Relaxed surfaces of Au2Bi3Sb (R-3)

Miller indices refer to the conventional cell with roughly a = 9.7 Å, c = 12.0 Å. A slab's termination, or an adsorbate's site, needn't be the most stable one. Unless it was free, the lattice is the bulk crystal's, which may come from another functional.

A (10-11) slab (8 Au, 12 Bi and 4 Sb atoms), relaxed in RPBE with the first 12 atoms held:
24
Lattice="7.0497 0 0 -0.2329 7.0459 0 0 0 26.8619" pbc="T T F"
Bi 2.287 1.212 10.719
Bi 0.437 4.768 10.766
Au 6.7 0.338 11.654
Au 3.059 3.861 11.654
Bi 5.681 2.954 12.543
Bi 3.831 6.51 12.59
Bi 2.065 3.056 14.272
Sb 0.194 6.633 14.339
Au 3.059 0.451 15.175
Au 6.467 3.974 15.175
Sb 5.691 1.315 16.012
Bi 3.82 4.891 16.079
Bi 2.168 1.879 7.347
Sb 0.526 5.421 7.656
Au 6.688 2.851 8.275
Au 3.05 6.473 8.342
Sb 5.889 0.305 8.92
Bi 4.02 3.848 8.878
Bi 2.139 0.658 17.949
Bi 0.131 4.216 18.006
Au 6.188 6.88 18.43
Au 2.855 3.364 18.534
Bi 5.278 2.246 19.552
Bi 3.787 5.856 19.632

A (10-11) slab with H added as an adsorbate (8 Au, 12 Bi, 1 H and 4 Sb atoms), relaxed in RPBE with the first 12 atoms held:
25
Lattice="7.0497 0 0 -0.2329 7.0459 0 0 0 26.8619" pbc="T T F"
Bi 3.787 5.856 5.979
Bi 5.278 2.246 6.06
Au 2.855 3.364 7.078
Au 6.188 6.88 7.182
Bi 0.131 4.216 7.606
Bi 2.139 0.658 7.663
Bi 3.82 4.891 9.533
Sb 5.691 1.315 9.6
Au 3.059 0.451 10.436
Au 6.467 3.974 10.436
Bi 2.065 3.056 11.34
Sb 0.194 6.633 11.273
Bi 5.783 3.432 13.196
Bi 3.597 6.976 13.168
Au 6.559 0.697 13.695
Au 3.107 4.21 13.876
Bi 0.647 5.404 14.857
Bi 1.931 1.788 15.003
H 5.841 0.711 15.595
Bi 3.977 4.29 16.757
Sb 5.647 0.762 17.404
Au 2.867 6.851 17.535
Au 6.594 3.303 17.585
Sb 0.411 5.811 18.115
Bi 2.16 2.391 18.381

A (10-11) slab (8 Au, 12 Bi and 4 Sb atoms), relaxed in RPBE with the first 12 atoms held:
24
Lattice="7.0497 0 0 -0.2329 7.0459 0 0 0 26.8619" pbc="T T F"
Bi 2.168 1.879 6.097
Sb 0.526 5.421 6.406
Au 6.688 2.851 7.025
Au 3.05 6.473 7.092
Bi 4.02 3.848 7.628
Sb 5.889 0.305 7.67
Bi 2.287 1.212 9.469
Bi 0.437 4.768 9.516
Au 6.7 0.338 10.404
Au 3.059 3.861 10.404
Bi 5.681 2.954 11.293
Bi 3.831 6.51 11.34
Bi 2.239 3.336 13.143
Sb 0.119 6.817 13.057
Au 2.937 0.597 13.807
Au 6.585 4.134 13.829
Sb 5.54 1.566 14.588
Bi 4.05 5.267 14.919
Bi 2.081 0.808 16.625
Bi 0.203 4.369 16.67
Au 6.165 7.022 17.119
Au 2.902 3.478 17.199
Bi 5.349 2.412 18.208
Bi 3.743 6.006 18.293

A (10-11) slab with O added as an adsorbate (8 Au, 12 Bi, 1 O and 4 Sb atoms), relaxed in RPBE with the first 12 atoms held:
25
Lattice="7.0497 0 0 -0.2329 7.0459 0 0 0 26.8619" pbc="T T F"
Bi 3.787 5.856 5.979
Bi 5.278 2.246 6.06
Au 2.855 3.364 7.078
Au 6.188 6.88 7.182
Bi 0.131 4.216 7.606
Bi 2.139 0.658 7.663
Bi 3.82 4.891 9.533
Sb 5.691 1.315 9.6
Au 3.059 0.451 10.436
Au 6.467 3.974 10.436
Bi 2.065 3.056 11.34
Sb 0.194 6.633 11.273
Bi 3.685 6.772 13.104
Bi 5.901 3.157 13.16
Au 3.257 3.992 13.83
Au 6.606 0.366 13.884
Bi 0.758 5.068 14.896
Bi 2.006 1.576 14.952
Sb 5.741 0.714 16.615
Bi 4.106 4.121 16.639
Au 2.986 6.747 17.123
Au 6.816 3.175 17.163
O 6.426 6.769 18.121
Bi 2.273 2.162 18.246
Sb 0.869 5.437 18.281

A (10-11) slab with O added as an adsorbate (8 Au, 12 Bi, 1 O and 4 Sb atoms), relaxed in RPBE with the first 12 atoms held:
25
Lattice="7.0497 0 0 -0.2329 7.0459 0 0 0 26.8619" pbc="T T F"
Bi 3.787 5.856 5.979
Bi 5.278 2.246 6.06
Au 2.855 3.364 7.078
Au 6.188 6.88 7.182
Bi 0.131 4.216 7.606
Bi 2.139 0.658 7.663
Bi 3.82 4.891 9.533
Sb 5.691 1.315 9.6
Au 3.059 0.451 10.436
Au 6.467 3.974 10.436
Bi 2.065 3.056 11.34
Sb 0.194 6.633 11.273
Bi 5.807 3.16 13.133
Bi 3.647 6.78 13.131
Au 6.584 0.434 13.821
Au 3.209 3.985 13.892
Bi 0.699 5.081 14.812
Bi 2.008 1.58 14.993
Sb 5.834 0.501 16.577
Bi 4.184 4.213 16.761
Au 2.954 6.795 17.143
Au 6.793 3.03 17.234
Sb 0.451 5.634 17.904
O 3.296 3.374 18.52
Bi 1.888 1.827 18.641

A (10-11) slab (8 Au, 12 Bi and 4 Sb atoms), relaxed in RPBE with the first 12 atoms held:
24
Lattice="7.0497 0 0 -0.2329 7.0459 0 0 0 26.8619" pbc="T T F"
Bi 3.787 5.856 5.979
Bi 5.278 2.246 6.06
Au 2.855 3.364 7.078
Au 6.188 6.88 7.182
Bi 0.131 4.216 7.606
Bi 2.139 0.658 7.663
Bi 3.82 4.891 9.533
Sb 5.691 1.315 9.6
Au 3.059 0.451 10.436
Au 6.467 3.974 10.436
Bi 2.065 3.056 11.34
Sb 0.194 6.633 11.273
Bi 5.873 3.131 13.143
Bi 3.638 6.734 13.126
Au 6.562 0.39 13.838
Au 3.245 3.949 13.864
Bi 0.726 5.078 14.815
Bi 1.996 1.554 14.961
Sb 5.861 0.439 16.635
Bi 4.093 4.009 16.687
Au 3.035 6.616 17.242
Au 6.736 2.984 17.299
Sb 0.506 5.565 17.932
Bi 2.239 2.055 18.244
